Relaxed surfaces of Bi2Mg4O9 (P-3c1)

Miller indices refer to the conventional cell with roughly a = 5.3 Å, c = 14.2 Å. A slab's termination, or an adsorbate's site, needn't be the most stable one. Unless it was free, the lattice is the bulk crystal's, which may come from another functional.

A (02-21) slab (20 Bi, 40 Mg and 90 O atoms), relaxed in r2SCAN:
150
Lattice="5.2872 0 0 -2.6436 28.8251 0 0 0 27.3631" pbc="T T F"
O 4.065 1.93 7.345
O 1.946 4.099 7.281
Mg 0.145 3.385 7.537
O -0.934 28.312 7.638
Mg 0.048 0.447 7.898
O 0.685 25.795 8.292
O -1.427 23.62 8.388
Bi 2.567 5.918 8.479
O 0.676 6.705 8.5
Mg 2.481 25.068 8.54
O 4.262 4.431 8.658
O 0.948 21.132 8.699
O 0.899 2.015 8.843
Bi 2.812 2.778 8.783
Mg 2.59 22.13 8.946
Bi -0.092 27.605 9.312
O 1.789 28.485 9.427
O -0.709 18.66 9.455
O 1.39 16.5 9.623
Mg 2.784 17.938 9.717
O -1.68 26.142 9.672
Mg 0.125 8.262 9.757
O 1.807 9.221 9.783
Bi -0.176 24.509 9.799
O 3.763 6.932 9.862
O -0.994 14.077 9.941
O 1.719 23.709 9.853
O 1.901 4.537 9.96
Mg 0.011 5.436 10.111
Mg 2.653 15.054 10.235
Bi 0.091 20.494 10.395
O -1.791 21.374 10.492
O 3.537 2.255 10.621
Mg 0.049 1.262 10.674
Mg 2.594 10.744 10.768
O 0.829 11.735 10.808
O 1.669 19.044 10.816
O -1.074 28.681 10.81
O 4.254 9.415 10.948
O 0.704 26.305 10.915
Bi 0.149 17.436 11.019
Mg 2.556 27.247 11.03
O 3.537 16.639 11.112
O 0.866 7.001 11.234
Mg 2.665 8.051 11.236
Bi -0.117 13.477 11.637
O -0.919 24.015 11.636
Mg 2.581 22.994 11.689
Mg 2.654 3.884 11.785
O 1.756 14.351 11.811
O 4.51 4.77 11.865
O 1.063 21.614 11.855
O 1.094 2.424 11.964
O 3.65 11.941 12.04
O -0.686 19.235 12.075
Mg 2.737 20.156 12.144
O 4.461 0.064 12.165
Mg 2.637 0.98 12.181
O 1.874 9.589 12.435
Bi 0.018 10.49 12.36
Mg -0.034 25.685 12.731
O -1.892 26.594 12.805
O 0.876 16.946 12.863
O 1.527 24.233 12.911
Bi 0.03 6.509 13.032
O 3.437 7.307 13.022
Mg 2.678 15.999 12.985
O -1.117 14.541 13.132
O 1.59 4.946 13.219
O -1.836 21.851 13.214
Mg -0.022 22.764 13.162
O 3.429 2.591 13.371
Bi 0.014 3.424 13.403
O 0.692 12.218 13.442
Mg 2.564 13.093 13.415
Mg 0.08 18.642 13.948
O 1.952 19.516 13.921
O 1.858 0.318 13.992
Bi 2.63 28.31 13.96
O -0.807 9.883 14.149
O 1.054 26.788 14.144
Mg 2.666 8.971 14.201
O -1.527 17.193 14.231
O -0.793 24.427 14.342
Bi 2.613 25.225 14.331
Mg -0.034 15.735 14.378
O 1.117 7.501 14.452
O 1.767 14.789 14.5
O 4.535 5.14 14.558
Mg 2.678 6.049 14.632
O 0.77 22.145 14.928
Bi 2.626 21.244 15.003
Mg 2.65 1.929 15.183
O 0.827 2.845 15.198
Mg -0.094 11.578 15.219
O 3.33 12.5 15.288
O -1.006 19.794 15.323
O 4.193 0.486 15.399
O 1.58 10.12 15.508
O -1.867 26.964 15.498
O 0.887 17.383 15.552
Mg -0.01 27.85 15.578
O 3.562 7.719 15.727
Mg 0.062 8.74 15.674
Bi 2.76 18.258 15.726
Mg -0.022 23.683 16.127
O 1.777 24.733 16.129
Mg 0.087 4.487 16.333
Bi 2.494 14.298 16.344
O -0.894 15.095 16.251
O 1.939 5.43 16.448
O -1.61 22.32 16.415
O 0.975 12.69 16.547
O 3.718 3.054 16.553
O 1.815 19.999 16.555
Mg 0.049 20.99 16.595
O 1.75 0.654 16.742
Mg -0.049 1.648 16.689
O -0.853 10.361 16.871
Bi 2.553 11.24 16.968
Mg -0.01 16.68 17.128
Mg 2.632 26.298 17.252
O 3.637 17.657 17.422
O 0.743 27.198 17.403
O 0.924 8.026 17.51
O -1.119 24.803 17.501
Bi 2.82 7.226 17.564
Mg -0.141 13.797 17.646
O 0.837 22.513 17.58
Mg 2.519 23.473 17.606
O 4.323 5.593 17.691
O 1.253 15.234 17.74
O 0.854 3.25 17.936
O 3.352 13.074 17.908
Bi 2.736 4.13 18.051
Mg 0.054 9.604 18.417
O 4.388 0.895 18.52
Bi 2.475 0.131 18.58
O 1.696 10.602 18.664
O -1.619 27.303 18.705
Mg 0.163 6.666 18.823
O 1.968 25.03 18.863
Bi 0.077 25.816 18.884
O 4.071 8.115 18.975
O 1.959 5.94 19.071
Mg -0.048 2.462 19.465
O 3.578 3.423 19.725
Mg 2.499 28.349 19.826
O 1.222 0.98 20.019
O 0.698 27.636 20.082

A (10-13) slab (16 Bi, 32 Mg and 72 O atoms), relaxed in r2SCAN:
120
Lattice="5.2872 0 0 2.6436 19.778 0 0 0 29.2843" pbc="T T F"
O 1.655 2.547 7.268
O 0.817 5.293 7.773
O 6.421 18.454 7.82
O 4.496 1.585 8.27
Bi 5.407 3.437 8.264
Mg 2.575 5.743 8.551
O 3.411 17.456 8.795
Mg 7.837 19.558 8.77
Mg 2.701 2.092 8.922
O 3.527 4.102 8.954
O 3.922 7.119 9.346
O 1.862 13.891 9.327
Bi 5.258 18.037 9.355
O 1.809 0.297 9.518
Mg 2.578 15.857 9.551
O 3.404 10.003 9.774
Bi 2.64 11.987 9.879
O 1.094 3.175 10.053
O 6.024 16.211 10.088
Mg 5.412 14.291 10.309
O 1.8 6.177 10.375
Mg 2.625 8.25 10.49
O 4.561 12.468 10.487
O 6.837 19.124 10.563
Mg 5.122 10.472 10.751
Bi 5.153 6.563 10.891
O 3.464 2.231 11.01
Mg 2.626 4.15 10.96
O 5.991 8.672 11.036
O 3.734 15.292 11.082
O 4.48 18.192 11.501
Bi 2.637 0.453 11.588
O 1.56 11.496 11.585
Mg 5.295 2.794 11.701
O 4.412 4.836 11.723
O 3.694 7.731 12.135
Mg 5.293 16.455 12.139
O 6.073 14.345 12.183
Mg 2.643 18.752 12.249
O 0.777 0.977 12.291
O 1.561 3.909 12.694
O 4.464 10.571 12.654
Mg 5.32 12.523 12.69
Bi 2.674 14.853 12.809
O 7.173 16.894 12.849
O 6.056 6.774 13.058
Bi 5.284 8.752 13.217
O 6.337 19.764 13.301
Mg 2.631 11.135 13.389
O 3.487 13.065 13.404
O 4.526 2.917 13.718
Mg 5.272 4.95 13.678
Mg 2.62 7.259 13.831
O 4.233 15.957 13.848
O 1.869 9.291 13.862
O 3.476 18.847 14.246
Mg 5.275 1.046 14.252
Bi 2.631 3.363 14.347
O 3.4 5.461 14.445
O 6.373 12.172 14.382
O 7.174 15.015 14.839
O 4.202 8.303 14.902
Bi 2.656 17.112 14.937
O 1.811 1.628 15.038
Mg 5.299 19.429 15.032
O 1.054 4.518 15.436
O 3.418 11.184 15.422
Mg 2.667 13.216 15.453
Mg 5.303 15.525 15.606
O 6.049 17.558 15.566
O 1.8 7.41 15.881
Mg 2.656 9.34 15.896
O 4.237 0.711 15.984
Bi 5.29 11.723 16.067
O 4.519 13.701 16.227
O 3.402 3.582 16.436
Bi 2.613 5.623 16.475
Mg 5.254 7.952 16.594
O 6.111 9.904 16.63
O 3.727 16.566 16.59
Mg 2.644 1.724 17.035
O 4.511 19.499 16.993
Mg 5.281 4.02 17.145
O 4.501 6.13 17.101
O 6.88 12.744 17.149
O 6.162 15.639 17.562
Mg 5.279 17.681 17.583
Bi 5.294 0.244 17.696
O 3.727 8.979 17.699
O 0.807 2.283 17.784
O 1.554 5.183 18.202
O 4.583 11.803 18.248
Mg 2.661 16.325 18.324
O 7.11 18.244 18.274
Bi 5.421 13.912 18.394
Mg 5.452 10.003 18.533
O 3.737 1.352 18.722
O 6.013 8.007 18.797
Mg 2.662 12.225 18.795
O 3.487 14.298 18.91
Mg 5.162 6.185 18.976
O 4.55 4.265 19.196
O 4.194 17.301 19.231
Bi 2.647 8.488 19.405
O 1.883 10.472 19.51
Mg 2.709 4.618 19.734
O 0.834 0.401 19.767
Bi 5.317 2.439 19.929
O 6.652 13.357 19.938
O 3.426 6.584 19.957
O 7.047 16.373 20.33
Mg 2.586 18.383 20.363
Mg 2.737 0.917 20.514
O 1.876 3.019 20.489
Mg 2.712 14.732 20.734
Bi 5.167 17.038 21.02
O 6.078 18.89 21.014
O 4.154 2.021 21.464
O 4.47 15.182 21.511
O 3.633 17.928 22.016

A (01-11) slab (12 Bi, 24 Mg and 54 O atoms), relaxed in r2SCAN:
90
Lattice="5.2872 0 0 -2.6436 14.9481 0 0 0 27.9421" pbc="T T F"
O 1.942 4.381 7.215
O 4.064 2.253 7.625
Mg 0.139 3.72 7.586
O 0.682 7.149 7.967
Bi 2.555 6.347 8.111
O -0.904 14.902 8.292
Mg 0.046 0.873 8.423
O 4.248 4.935 8.515
O 1.789 9.877 8.821
Bi 2.805 3.296 8.916
Mg 0.12 8.907 8.951
O 0.883 2.591 9.102
O 3.754 7.606 9.262
O 0.831 12.568 9.454
Mg 2.579 11.53 9.562
O 1.886 5.245 9.79
Mg 0.001 6.165 9.779
O -1.044 10.262 9.933
O 4.437 0.381 10.074
Bi -0.078 14.409 10.052
Mg 2.647 8.936 10.424
O 0.844 7.901 10.611
O -1.629 12.95 10.615
O 3.529 3.103 10.816
Mg 0.04 2.107 11.039
Bi 0.007 11.537 11.17
O 1.575 0.741 11.386
O 1.866 10.668 11.371
O -0.79 5.784 11.614
Mg 2.645 4.88 11.694
Mg 2.594 14.278 11.814
O 0.722 13.429 11.981
O 1.085 3.473 12.12
O 3.412 8.475 12.298
Bi 0.003 7.68 12.466
Mg 2.637 2.076 12.568
O 4.468 1.177 12.706
O 1.574 6.175 12.902
O -0.832 11.239 13.028
Mg 2.651 10.256 13.194
Bi 0.01 4.707 13.375
O 3.423 3.881 13.472
O 1.073 8.913 13.683
O -1.879 13.964 13.728
Mg -0.012 13.077 13.846
Mg 2.655 7.481 14.096
O -0.765 6.595 14.214
O 1.571 11.646 14.259
O 1.865 1.729 14.47
Bi -0.01 0.903 14.567
Mg -0.007 10.302 14.748
O 3.476 9.32 14.914
O 1.069 14.383 15.04
O 0.82 4.433 15.236
Mg 2.65 3.534 15.375
Bi 2.64 12.879 15.476
O -0.769 12.083 15.644
O 4.202 2.137 15.822
O 1.921 7.129 15.961
Mg 0.049 6.28 16.128
Mg 2.642 0.73 16.248
O -1.853 14.775 16.328
O 3.712 4.87 16.557
O 0.778 9.89 16.571
Bi 2.637 9.022 16.772
Mg -0.04 3.503 16.903
O 1.758 2.507 17.126
O -1.015 7.608 17.327
O 1.8 12.658 17.331
Mg -0.003 11.622 17.518
O 0.85 5.229 17.869
Bi 2.722 6.149 17.89
O -1.599 10.296 18.009
O 3.401 0.366 18.153
Mg 2.643 14.393 18.163
Mg 0.065 9.028 18.38
O 1.812 7.991 18.488
O -1.111 12.952 18.681
O 4.404 3.019 18.84
Bi 2.482 2.314 19.026
Mg 2.524 11.652 18.991
O 0.855 10.681 19.122
O 1.039 0.675 19.427
Mg -0.046 4.738 19.519
O 3.548 5.657 19.65
Bi 0.089 14.212 19.831
O 1.961 13.41 19.976
O 1.223 3.357 20.317
Mg -0.139 1.89 20.356
O 3.345 1.229 20.727
